Relaxed structures: amorphous SiO2/HfO2 with an oxide layer of 75% Pa and 25% Ta

Each slab has the added oxide between SiO2 below and HfO2 above. Learned potentials melted, quenched and relaxed it. DFT then relaxed only its middle, for up to 12 steps.

A slab (Hf24O116Pa6Si24Ta2), relaxed in r2SCAN:
172
Lattice="10.5 0 0 0 10.5 0 0 0 30" pbc="T T F"
O 4.412 6.795 5.383
O 7.144 5.593 5.484
O 6.762 8.245 5.522
O 9.366 8.758 5.531
O 7.743 0.365 5.717
O 1.712 7.989 5.713
O 1.966 5.513 5.919
Si 6.051 6.814 5.898
O 9.973 4.476 5.965
Si 2.872 6.86 6.103
Si 7.913 9.271 6.111
O 7.751 3.126 6.262
Si 8.308 4.665 6.288
O 5.55 1.588 6.392
Si 0.274 8.526 6.351
Si 7.18 1.645 6.592
Si 0.908 4.649 6.824
O 0.64 10.018 6.842
O 3.124 0.401 6.943
O 1.903 3.441 7.348
Si 4.538 0.977 7.51
O 5.881 6.712 7.51
O 10.245 7.582 7.55
O 8.402 5.485 7.685
O 3.268 7.054 7.681
Si 1.796 0.036 7.813
O 7.734 9.245 7.76
O 4.245 4.676 7.885
O 7.498 1.3 8.17
O 0.429 5.288 8.257
Si 4.544 6.226 8.268
Si 9.655 6.299 8.335
Si 3.195 3.532 8.36
O 5.365 10.351 8.361
O 4.045 2.17 8.468
O 1.057 1.199 8.707
Si 6.973 10.341 8.719
O 2.264 9.379 8.858
O 9.207 6.969 9.749
O 9.822 9.718 9.694
O 4.826 6.609 9.78
O 2.885 4.006 9.943
Si 0.249 0.551 9.987
O 7.187 9.955 10.216
Si 2.003 9.003 10.445
O 9.847 1.74 10.577
Si 9.671 8.308 10.569
O 0.768 8 10.931
O 1.396 10.434 11
O 3.308 8.338 11.107
Si 4.522 7.23 11.238
Si 3.47 4.222 11.457
O 4.652 3.111 11.726
O 5.796 8.033 11.85
O 3.928 5.766 11.899
O 8.761 8.541 11.907
O 5.497 0.547 12.062
Si 9.363 1.918 12.114
Ta 6.979 9.832 12.097
O 8.656 3.359 12.355
O 8.325 0.718 12.461
O 2.907 1.369 12.49
Si 4.503 1.718 12.585
O 2.286 3.884 12.608
O 0.271 1.956 12.946
Si 1.817 2.366 13.204
O 7.387 5.446 13.476
Si 8.131 4.041 13.725
O 2.169 6.958 13.832
O 6.932 9.261 13.909
Pa 0.562 8.395 14.092
O 4.725 1.81 14.195
O 4.931 4.341 14.194
O 9.729 6.795 14.198
Pa 7.445 7.345 14.42
O 5.086 6.987 14.478
O 1.642 9.995 14.495
O 7.278 2.921 14.576
Pa 3.294 5.471 14.727
O 2.082 2.362 14.781
O 9.302 4.255 14.862
O 4.292 9.49 15.143
O 9.265 9.274 15.152
Ta 5.415 3.095 15.614
Si 4.702 8.043 15.687
Pa 3.127 0.618 15.784
O 1.574 5.069 15.97
O 0.755 7.647 16.132
Hf 10.148 5.86 16.169
O 8.257 6.76 16.325
O 8.108 0.907 16.364
Hf 8.572 2.922 16.378
O 6.175 8.084 16.374
O 3.994 4.008 16.459
O 3.517 7.247 16.457
Si 9.208 10.155 16.511
O 5.221 1.379 16.572
O 6.81 3.863 16.807
O 0.062 0.4 16.923
O 10.059 4.011 17.168
O 2.623 9.718 17.352
O 2.51 1.872 17.465
O 8.445 9.341 17.759
Hf 1.914 7.633 17.9
Pa 1.685 3.937 18.054
Hf 7.208 7.4 18.089
O 0.294 6.204 18.226
Pa 6.818 0.636 18.389
O 8.168 2.525 18.409
O 8.183 5.625 18.509
O 2.784 5.754 18.539
Hf 1.376 0.453 18.613
O 5.693 6.01 18.601
O 5.824 9.282 18.638
O 0.431 2.275 18.774
O 5.641 2.419 18.829
O 0.604 9.056 18.758
Hf 6.795 4.199 19.009
O 3.117 7.921 19.587
O 3.11 0.498 19.834
O 2.846 3.551 19.757
O 8.223 7.731 19.829
O 8.285 0.492 19.911
Hf 9.558 5.851 20.021
Hf 4.231 6.039 19.991
Hf 9.451 2.391 20.105
Hf 9.585 9.198 20.07
Hf 4.414 9.324 20.134
Hf 4.197 2.209 20.182
O 0.218 4.189 20.436
O 0.257 0.52 20.529
O 8.175 4.031 20.45
O 5.338 4.23 20.544
O 5.571 0.565 20.576
O 0.14 7.495 20.664
O 5.386 7.581 20.668
O 4.301 2.336 22.229
O 9.555 2.334 22.204
O 4.3 5.835 22.227
O 9.554 5.833 22.204
O 4.3 9.334 22.228
O 9.553 9.334 22.204
O 1.583 2.328 22.414
O 6.828 2.337 22.412
O 1.582 5.829 22.411
O 6.827 5.834 22.413
O 1.583 9.33 22.414
O 6.825 9.335 22.415
Hf 0.468 0.579 22.692
Hf 5.713 0.586 22.709
Hf 0.468 4.079 22.69
Hf 5.713 4.085 22.71
Hf 0.468 7.58 22.69
Hf 5.713 7.583 22.71
Hf 3.048 2.328 23.811
Hf 8.305 2.334 23.792
Hf 3.047 5.829 23.809
Hf 8.305 5.833 23.792
Hf 3.048 9.328 23.811
Hf 8.304 9.333 23.792
O 1.9 0.578 24.232
O 4.343 0.583 24.184
O 7.157 0.587 24.227
O 9.596 0.584 24.16
O 1.9 4.079 24.227
O 4.344 4.082 24.186
O 7.159 4.086 24.228
O 9.599 4.08 24.16
O 1.9 7.578 24.228
O 4.344 7.58 24.185
O 7.158 7.583 24.226
O 9.597 7.584 24.159

A slab (Hf24O116Pa6Si24Ta2), relaxed in r2SCAN:
172
Lattice="10.5 0 0 0 10.5 0 0 0 30" pbc="T T F"
O 4.008 6.889 5.386
O 0.987 2.714 5.524
O 1.86 5.415 5.512
O 1.375 8.033 5.57
O 0.278 0.039 5.716
O 5.607 4.732 5.756
O 6.736 7.254 5.771
O 9.162 8.438 5.924
Si 2.464 6.873 5.983
O 5.872 1.86 6.107
Si 0.933 4.253 6.145
Si 5.41 6.345 6.08
Si 0.179 8.973 6.223
O 9.908 4.815 6.251
Si 1.073 1.298 6.375
O 6.916 9.828 6.369
O 2.594 0.757 6.597
Si 6.163 3.413 6.573
O 7.766 3.491 6.592
Si 7.649 8.38 6.561
Si 6.219 0.589 7.104
Si 8.824 4.387 7.391
O 2.664 7.051 7.603
O 1.383 4.031 7.675
O 5.21 6.527 7.679
O 4.829 0.07 7.8
O 0.377 8.959 7.821
O 0.527 1.597 7.905
Si 3.307 0.58 8.052
O 5.564 3.476 8.074
O 8.032 5.595 8.071
O 7.292 1.156 8.216
O 7.77 8.082 8.172
Si 3.836 6.4 8.53
O 9.531 3.603 8.632
O 3.392 2.081 8.674
Si 0.557 3.048 8.654
O 3.46 4.846 8.652
Si 4.21 3.451 8.938
O 2.446 10.055 9.014
Si 7.913 6.821 9.14
Si 0.689 9.82 9.158
O 9.76 0.271 9.445
Si 8.173 0.778 9.55
O 4.026 7.163 9.917
O 6.643 6.703 10.133
O 9.209 7.055 10.061
O 0.97 2.713 10.175
O 7.459 9.991 10.221
O 4.981 3.171 10.404
O 0.681 8.838 10.438
O 7.691 2.083 10.48
Si 5.32 7.269 10.885
Si 10.341 7.613 11.076
Si 6.211 2.403 11.188
O 5.517 8.787 11.394
O 0.759 6.366 11.474
Si 6.569 10.008 11.569
O 5.737 0.905 11.666
Si 0.622 2.416 11.752
O 10.225 1.123 12.193
O 5.063 6.387 12.197
O 0.04 3.779 12.363
O 2.074 2.086 12.491
O 6.499 3.305 12.504
O 9.686 8.194 12.483
O 7.936 5.521 12.66
O 7.591 9.694 12.789
Pa 0.885 5.445 13.396
Si 7.162 4.338 13.515
O 2.824 4.692 13.495
O 2.315 7.134 13.622
Pa 7.799 7.333 13.688
Pa 9.709 10.219 13.784
Pa 4.11 6.287 14.12
Ta 2.323 1.947 14.338
O 5.69 8.161 14.278
O 6.169 5.328 14.425
O 9.658 6.296 14.501
O 4.139 2.557 14.569
O 1.521 0.267 14.655
O 8.025 3.697 14.719
O 0.907 3.042 14.86
O 8.554 8.642 14.929
O 6.24 0.404 14.994
O 3.807 9.872 15.019
Si 5.396 9.544 15.139
O 8.984 0.733 15.2
O 0.582 8.538 15.41
O 1.214 5.54 15.825
O 3.475 7.471 15.966
Ta 2.302 9.068 15.963
Si 4.218 3.263 16.055
O 3.961 4.894 16.134
O 7.971 6.615 16.473
O 2.806 2.616 16.61
O 5.699 3.032 16.648
Pa 10.179 6.842 16.584
O 5.897 9.164 16.638
Hf 7.2 0.599 16.772
Pa 7.536 4.222 16.788
Hf 0.958 3.59 16.855
O 9.677 4.649 17.191
O 8.292 2.286 17.327
O 2.074 10.257 17.361
O 8.245 9.545 17.568
Hf 3.308 6.152 17.706
O 1.716 7.607 17.653
Hf 6.672 7.672 17.709
O 6.197 5.598 17.939
O 0.391 2.029 18.084
O 5.86 0.89 18.227
O 4.678 7.582 18.246
O 1.643 4.852 18.283
O 9.877 7.787 18.636
Hf 1.62 0.581 19.101
O 3.962 4.601 19.129
O 7.757 3.984 19.165
Hf 9.231 2.593 19.278
O 3.071 1.72 19.542
O 7.147 8.17 19.516
Hf 8.721 9.374 19.468
O 8.525 0.856 19.666
Hf 1.17 7.909 19.679
Hf 5.851 4.718 19.787
O 2.726 9.344 19.778
Hf 4.93 1.181 19.895
O 2.865 6.704 19.85
Hf 4.413 8.154 20.152
O 0.254 9.79 20.178
Hf 2.006 4.704 20.263
O 0.485 3.163 20.438
O 5.65 2.871 20.588
O 0.613 6.182 20.588
O 5.374 9.872 20.602
O 5.505 6.444 20.651
O 4.137 1.14 22.228
O 9.387 1.144 22.216
O 4.137 4.64 22.228
O 9.391 4.646 22.213
O 4.133 8.148 22.228
O 9.387 8.154 22.214
O 1.419 1.145 22.419
O 6.665 1.142 22.422
O 1.419 4.642 22.416
O 6.665 4.645 22.414
O 1.416 8.146 22.421
O 6.663 8.145 22.415
Hf 0.304 2.893 22.699
Hf 5.552 2.893 22.708
Hf 0.306 6.394 22.697
Hf 5.551 6.394 22.709
Hf 0.303 9.896 22.701
Hf 5.548 9.893 22.711
Hf 2.889 1.141 23.814
Hf 8.143 1.143 23.804
Hf 2.888 4.639 23.812
Hf 8.141 4.645 23.799
Hf 2.887 8.143 23.814
Hf 8.14 8.145 23.8
O 1.741 2.894 24.235
O 4.185 2.889 24.184
O 6.996 2.897 24.23
O 9.436 2.895 24.17
O 1.743 6.391 24.23
O 4.186 6.392 24.184
O 6.997 6.396 24.228
O 9.438 6.397 24.167
O 1.741 9.895 24.235
O 4.184 9.892 24.189
O 6.995 9.892 24.233
O 9.436 9.896 24.177

A slab (Hf24O116Pa6Si24Ta2), relaxed in r2SCAN:
172
Lattice="10.5 0 0 0 10.5 0 0 0 30" pbc="T T F"
O 7.545 0.778 5.313
O 10.329 0.141 5.429
O 1.851 8.677 5.541
O 4.796 1.503 5.656
O 2.276 0.732 5.807
O 6.737 3.185 5.825
O 2.401 5.958 5.758
Si 8.825 0.057 6.041
O 4.416 7.71 6.042
O 8.548 8.969 6.036
Si 6.364 1.635 6.07
Si 1.202 10.078 6.134
O 6.147 5.694 6.236
Si 2.773 7.508 6.194
O 2.776 3.269 6.317
Si 3.366 1.736 6.423
Si 2.027 4.667 6.726
O 0.393 4.509 6.773
Si 6.69 4.343 6.937
O 9.346 6.672 6.977
Si 5.548 6.995 6.998
Si 8.456 7.984 7.302
O 8.212 4.478 7.48
O 6.854 7.806 7.51
O 8.913 0.657 7.573
Si 9.656 5.201 7.588
O 6.475 1.238 7.652
O 0.888 9.844 7.724
O 2.497 7.604 7.793
O 3.584 1.217 7.939
O 5.593 3.934 8.079
O 2.55 5.073 8.214
O 4.798 6.534 8.358
Si 7.773 1.135 8.635
O 9.142 8.653 8.606
Si 3.217 6.475 8.704
Si 0.05 9.358 9.027
O 10.115 5.268 9.136
O 8.314 2.491 9.308
Si 3.381 1.165 9.514
Si 5.169 3.614 9.672
O 7.217 0.18 9.839
O 10.235 0.194 9.971
O 1.907 1.737 10.004
O 4.654 2.09 9.96
O 1.11 8.587 10.016
O 3.411 10.091 9.961
O 3.126 6.966 10.199
O 3.931 4.494 10.253
O 6.523 3.905 10.555
Si 10.231 5.187 10.748
Si 7.937 3.094 10.778
Si 2.363 9.229 10.902
Si 0.77 1.006 10.969
O 9.109 4.1 11.241
O 1.265 4.832 11.158
O 9.559 6.634 11.191
Si 6.949 0.417 11.474
O 5.543 7.249 11.459
Pa 7.667 7.52 11.543
Si 2.854 4.472 11.562
Si 3.926 7.058 11.632
O 7.729 1.837 11.772
O 1.674 10.416 11.798
O 7.721 9.524 12.028
O 5.489 0.464 12.064
O 0.06 1.835 12.144
O 3.164 8.426 12.061
O 3.023 3.077 12.292
O 3.441 5.744 12.42
O 7.699 6.456 13.182
Pa 3.69 1.222 13.368
Ta 10.417 1.736 14.117
O 3.668 10.146 14.343
O 0.33 10.337 14.36
O 8.641 1.695 14.729
O 1.861 1.974 14.654
O 10.429 3.57 14.684
O 5.659 5.986 14.695
O 4.766 2.253 14.785
Si 7.258 6.166 14.782
O 0.072 7.579 15.024
O 7.98 4.832 15.284
O 2.635 5.017 15.4
O 7.722 7.572 15.464
Ta 0.674 9.044 15.701
Pa 1.498 3.563 16.221
Pa 4.609 5.233 16.422
O 2.432 8.603 16.396
O 5.251 8.785 16.37
O 6.673 0.701 16.493
Pa 8.398 3.105 16.488
O 10.486 1.815 16.554
Pa 7.352 9.284 16.61
Hf 4.99 1.837 16.746
O 6.273 3.423 16.871
O 9.795 9.644 16.93
O 3.513 0.355 17
O 3.515 3.316 16.994
Si 3.815 9.236 16.955
O 10.033 4.5 17.157
O 6.231 6.161 17.417
O 3.406 6.355 17.662
Hf 10.311 0.768 18.324
O 8.535 1.753 18.291
O 1.548 1.809 18.601
O 4.044 9.112 18.623
O 7.683 9.204 18.611
O 4.693 1.687 18.816
O 8.159 4.157 18.844
O 1.383 4.302 18.896
O 1.248 9.81 18.924
Hf 9.997 5.296 19.036
O 4.736 4.612 19.147
Hf 3.032 0.524 19.157
Hf 6.651 5.517 19.246
Hf 2.843 5.645 19.414
O 0.879 6.781 19.393
O 8.536 6.636 19.523
O 10.098 1.671 20.302
O 6.16 7.142 20.28
Hf 8.247 2.714 20.358
Hf 1.307 2.907 20.443
Hf 4.877 2.928 20.446
Hf 8.005 8.387 20.407
Hf 1.282 8.457 20.398
Hf 4.715 8.486 20.482
O 6.564 1.837 20.584
O 3.11 7.209 20.592
O 3.027 1.83 20.719
O 10.018 4.269 20.812
O 9.886 9.137 20.819
O 6.554 4.314 20.94
O 2.986 9.722 20.9
O 2.906 4.32 20.983
O 6.397 9.557 20.972
O 1.211 3.124 22.575
O 4.712 3.124 22.573
O 8.214 3.126 22.571
O 1.204 8.375 22.568
O 4.713 8.374 22.568
O 8.223 8.376 22.568
O 1.211 0.403 22.762
O 4.712 0.399 22.764
O 8.214 0.402 22.759
O 1.209 5.65 22.764
O 4.71 5.649 22.765
O 8.211 5.652 22.76
Hf 6.465 9.787 23.049
Hf 2.958 4.535 23.058
Hf 6.462 4.536 23.055
Hf 9.96 4.533 23.055
Hf 2.959 9.788 23.051
Hf 9.962 9.783 23.053
Hf 1.211 1.868 24.157
Hf 4.712 1.871 24.154
Hf 8.214 1.869 24.153
Hf 1.208 7.122 24.152
Hf 4.712 7.121 24.151
Hf 8.213 7.121 24.151
O 2.962 3.164 24.53
O 6.463 3.163 24.526
O 9.957 3.161 24.529
O 2.958 8.415 24.519
O 6.464 8.414 24.52
O 9.962 8.413 24.531
O 2.961 0.722 24.579
O 6.463 0.722 24.578
O 9.962 0.718 24.58
O 2.96 5.975 24.58
O 6.462 5.974 24.578
O 9.959 5.97 24.58

A slab (Hf24O116Pa6Si24Ta2), relaxed in r2SCAN:
172
Lattice="10.5 0 0 0 10.5 0 0 0 30" pbc="T T F"
O 3.939 5.173 5.389
O 6.318 6.711 5.366
O 8.316 8.392 5.545
O 1.421 1.264 5.62
O 9.181 1.003 5.686
O 1.202 4.577 5.684
O 3.978 0.631 5.821
O 0.269 9.429 5.821
O 8.992 4.563 5.883
O 10.44 6.802 5.892
O 5.67 9.144 5.853
O 6.534 1.057 6.045
Si 5.37 5.598 6.058
Si 6.825 8.054 6.127
Si 0.126 0.5 6.204
O 6.305 4.277 6.214
Si 2.709 4.539 6.277
Si 9.786 8.22 6.251
Si 10.389 5.257 6.365
Si 5.329 0.082 6.495
Si 2.78 1.459 6.489
O 3.137 3.019 6.574
Si 7.97 1.132 6.768
Si 7.769 4.099 6.873
O 8.038 2.604 7.403
O 4.993 6.322 7.458
O 2.613 5.385 7.661
O 0.086 0.824 7.816
O 7.034 8.044 7.756
O 9.595 8.329 7.866
O 8.042 10.459 7.88
O 2.591 0.856 7.99
O 10.423 5.112 8
O 5.168 0.045 8.118
O 7.86 4.992 8.222
Si 8.206 8.943 8.445
Si 3.793 6.082 8.502
Si 1.27 0.757 8.917
Si 9.235 4.966 9.092
O 3.456 7.35 9.427
O 4.116 4.821 9.512
Si 5.371 0.716 9.649
O 5.886 2.298 9.729
O 9.57 3.603 9.82
O 1.345 9.9 9.79
O 1.008 1.945 9.962
O 8.17 8.673 10.014
O 9.113 6.176 10.168
O 3.918 0.783 10.418
O 9.057 1.189 10.643
O 7.246 4.443 10.626
O 6.366 10.405 10.608
Si 10.121 2.403 10.682
Si 6.263 3.247 11.012
Si 3.613 4.396 11.016
Pa 7.199 6.575 10.959
Si 3.436 7.256 11.077
O 2.832 3.008 11.391
Si 1.354 9.609 11.393
O 2.869 5.76 11.515
O 4.97 7.354 11.598
O 2.372 8.339 11.64
Si 3.25 1.45 11.732
O 5.037 4.094 11.676
Pa 8.233 10.127 11.78
O 10.355 9.438 11.928
O 2.077 0.396 12.197
O 10.353 2.794 12.212
O 6.613 2.319 12.33
O 7.343 8.265 12.404
O 6.928 5.906 12.829
O 4.231 1.401 13.068
O 0.922 4.933 13.306
Si 5.563 2.27 13.613
Si 10.392 3.681 13.556
O 8.26 10.458 13.886
O 8.937 4.214 14.02
Pa 5.888 7.364 14.012
O 4.02 6.101 14.143
O 4.872 3.622 14.192
O 4.622 9.013 14.242
Pa 1.865 6.221 14.639
O 1.82 8.268 14.582
O 0.493 2.843 14.773
O 6.308 1.674 14.86
Pa 3.047 10.145 15.012
O 10.145 6.438 15.148
O 7.281 8.397 15.214
Si 8.157 9.781 15.361
O 6.489 5.527 15.47
Ta 4.68 4.732 15.688
O 1.752 0.916 15.775
Hf 8.521 4.902 15.801
O 9.69 9.29 15.778
O 2.645 4.455 15.933
O 4.478 0.546 16.392
O 4.334 6.591 16.548
O 7.602 0.159 16.586
Hf 1.198 2.791 16.607
Ta 10.229 7.705 16.604
O 7.799 3.306 16.725
Hf 6.396 1.708 16.87
O 1.458 6.896 16.911
O 5.091 3.512 17.032
O 2.743 9.198 17.039
O 10.144 4.25 17.093
O 8.736 6.613 17.189
O 2.777 2.207 17.771
Hf 3.49 0.2 18.212
Pa 3.352 7.276 18.182
O 0.139 2.007 18.258
O 10.12 8.3 18.49
Hf 9.036 3.246 18.604
O 5.082 1.513 18.733
O 4.67 9.01 18.683
O 7.519 2.017 18.836
Hf 3.957 3.304 19.007
O 4.42 5.293 18.961
Hf 8.803 6.738 19.249
O 7.92 4.916 19.438
O 1.911 0.012 19.523
O 7.037 7.309 19.679
O 2.192 7.71 19.726
Hf 0.875 1.784 20.222
O 2.484 2.996 20.242
Hf 0.629 8.924 20.234
O 7.285 10.193 20.237
Hf 5.989 5.459 20.276
Hf 5.842 8.881 20.337
Hf 6.364 1.403 20.368
O 9.888 3.182 20.494
O 5.367 3.48 20.581
O 4.779 0.096 20.812
O 10.182 0.097 20.788
O 4.846 7.049 20.805
O 9.936 7.228 20.77
O 0.777 1.78 22.405
O 6.027 1.78 22.407
O 0.777 5.289 22.402
O 6.028 5.285 22.406
O 0.779 8.787 22.404
O 6.028 8.786 22.406
O 3.5 1.79 22.6
O 8.749 1.791 22.6
O 3.5 5.289 22.601
O 8.749 5.289 22.599
O 3.5 8.788 22.599
O 8.751 8.788 22.6
Hf 4.616 0.039 22.889
Hf 9.866 0.039 22.887
Hf 4.614 3.54 22.893
Hf 9.863 3.541 22.889
Hf 4.615 7.04 22.89
Hf 9.866 7.039 22.887
Hf 2.03 1.786 23.989
Hf 7.28 1.787 23.991
Hf 2.029 5.288 23.988
Hf 7.28 5.288 23.991
Hf 2.029 8.787 23.989
Hf 7.281 8.787 23.99
O 0.736 0.039 24.361
O 3.177 0.038 24.413
O 5.987 0.04 24.362
O 8.428 0.038 24.413
O 0.737 3.54 24.358
O 3.177 3.538 24.416
O 5.987 3.538 24.364
O 8.428 3.54 24.416
O 0.736 7.04 24.361
O 3.177 7.038 24.414
O 5.987 7.042 24.362
O 8.429 7.037 24.415

A slab (Hf24O116Pa6Si24Ta2), relaxed in r2SCAN:
172
Lattice="10.5 0 0 0 10.5 0 0 0 30" pbc="T T F"
O 1.486 5.811 5.241
O 1.448 0.438 5.534
O 2.027 2.975 5.497
O 0.643 8.482 5.597
O 9.312 0.175 5.915
O 3.98 1.221 5.912
O 10.128 4.132 5.994
Si 1.259 4.335 5.954
O 6.756 0.891 6.078
Si 1.515 7.2 6.15
Si 2.407 1.551 6.23
O 5.111 9.277 6.158
Si 0.287 9.986 6.157
O 3.102 7.544 6.364
Si 5.26 0.381 6.483
Si 8.188 0.898 6.89
Si 4.492 8.036 7.042
O 8.543 2.497 7.216
Si 9.067 4.085 7.249
O 7.865 5.227 7.17
O 5.612 6.841 7.237
O 1.867 4.511 7.457
O 0.76 6.857 7.556
O 0.387 9.993 7.78
O 2.063 1.444 7.861
Si 6.961 6.324 8.036
O 5.217 0.581 8.083
O 8.077 10.421 8.235
Si 0.943 5.465 8.377
O 10.018 4.666 8.5
O 7.754 7.709 8.469
O 4.125 8.691 8.498
Si 0.948 0.635 8.781
Si 7.733 9.154 9.185
Si 4.861 9.972 9.191
O 6.481 5.772 9.5
O 1.688 10.01 9.702
O 6.257 9.407 9.806
O 0.247 1.595 9.89
O 1.521 5.67 9.857
O 4.072 0.187 10.379
O 8.798 9.077 10.392
Si 2.661 10.141 10.95
O 1.726 3.364 11.142
Si 6.378 5.638 11.12
O 5.998 4.061 11.315
Si 1.328 4.928 11.283
Si 0.938 1.973 11.367
O 2.979 8.614 11.463
O 5.267 6.686 11.838
O 1.962 0.794 11.866
O 10.332 5.072 11.869
O 7.792 5.841 11.895
Si 8.742 9.035 11.998
O 2.299 5.672 12.338
O 10.373 2.217 12.545
O 7.795 2.345 12.518
Si 6.345 3.075 12.55
O 7.19 8.805 12.503
O 9.159 10.497 12.535
O 5.252 1.888 12.599
O 9.63 7.83 12.611
Ta 4.251 8.078 12.763
Si 9.041 1.501 13.117
O 4.306 9.964 13.052
Ta 9.253 5.986 13.167
Si 5.016 0.758 13.717
O 6.248 4.028 13.855
Si 2.119 6.106 13.894
O 2.934 7.562 13.942
Si 6.922 9.082 14.079
O 6.417 0.122 14.267
O 0.553 6.252 14.32
O 7.847 6.684 14.436
O 5.612 8.155 14.49
O 9.031 4.561 14.559
O 9.05 1.415 14.739
O 3.148 5.207 14.739
O 8.32 9.117 14.886
O 4.24 1.384 14.977
Pa 6.461 5.432 15.36
Si 8.413 1.553 16.228
O 6.849 1.946 16.195
O 1.268 4.236 16.271
O 5.13 4.019 16.378
Pa 9.918 4.7 16.549
Pa 9.501 8.729 16.556
Hf 3.223 4.928 16.691
O 4.893 6.544 16.669
Pa 4.871 1.843 16.949
O 0.703 9.793 16.935
O 9.189 2.735 17.009
O 7.683 5.196 17.04
O 3.585 10.09 17.032
O 8.559 0.159 17.123
O 7.317 7.855 17.052
Pa 5.193 8.496 17.17
O 3.066 2.962 17.404
O 2.38 6.595 17.37
O 9.713 6.776 17.38
O 6.044 10.252 17.816
Pa 2.096 10.171 18.593
O 5.955 2.268 18.837
Hf 7.942 6.641 18.75
O 0.963 1.589 18.878
O 9.002 8.665 18.915
O 9.069 4.768 19.032
O 3.772 8.403 19.021
O 1.203 4.855 19.072
O 3.72 4.898 19.052
O 1.15 8.279 19.069
O 3.568 1.318 19.167
Hf 7.673 10.195 19.187
Hf 2.378 6.628 19.318
O 8.538 1.508 19.404
Hf 2.305 3.111 19.36
O 6.428 8.039 19.421
Hf 7.583 3.369 19.565
O 6.578 5.279 19.572
Hf 10.223 1.433 20.588
Hf 4.977 1.496 20.624
Hf 4.952 4.842 20.633
Hf 10.341 4.937 20.63
Hf 10.282 8.42 20.608
O 0.864 10.229 20.576
O 6.186 10.378 20.57
Hf 4.939 8.644 20.677
O 8.893 6.739 20.812
O 0.891 3.124 20.9
O 0.983 6.654 20.92
O 3.618 3.197 21.029
O 3.958 6.708 21.017
O 6.191 3.194 21.072
O 8.885 3.309 21.133
O 8.876 10.09 21.064
O 3.714 10.193 21.128
O 4.813 1.449 22.745
O 10.06 1.458 22.733
O 4.817 4.951 22.743
O 10.062 4.955 22.737
O 4.817 8.443 22.748
O 10.064 8.452 22.738
O 2.286 1.444 22.929
O 7.532 1.459 22.937
O 2.287 4.943 22.931
O 7.535 4.96 22.942
O 2.29 8.442 22.936
O 7.535 8.455 22.94
Hf 3.403 3.195 23.222
Hf 8.648 3.208 23.222
Hf 3.405 6.692 23.226
Hf 8.65 6.707 23.226
Hf 3.403 10.195 23.227
Hf 8.648 10.207 23.22
Hf 0.813 1.446 24.317
Hf 6.064 1.454 24.331
Hf 0.814 4.944 24.32
Hf 6.064 4.954 24.332
Hf 0.815 8.444 24.321
Hf 6.066 8.451 24.335
O 1.962 3.192 24.744
O 4.77 3.203 24.7
O 10.02 3.204 24.693
O 1.959 6.691 24.745
O 4.767 6.695 24.708
O 10.018 6.702 24.699
O 1.958 10.194 24.744
O 4.767 10.201 24.706
O 7.21 10.205 24.75
O 10.017 10.207 24.691
O 7.213 3.205 24.753
O 7.212 6.707 24.758
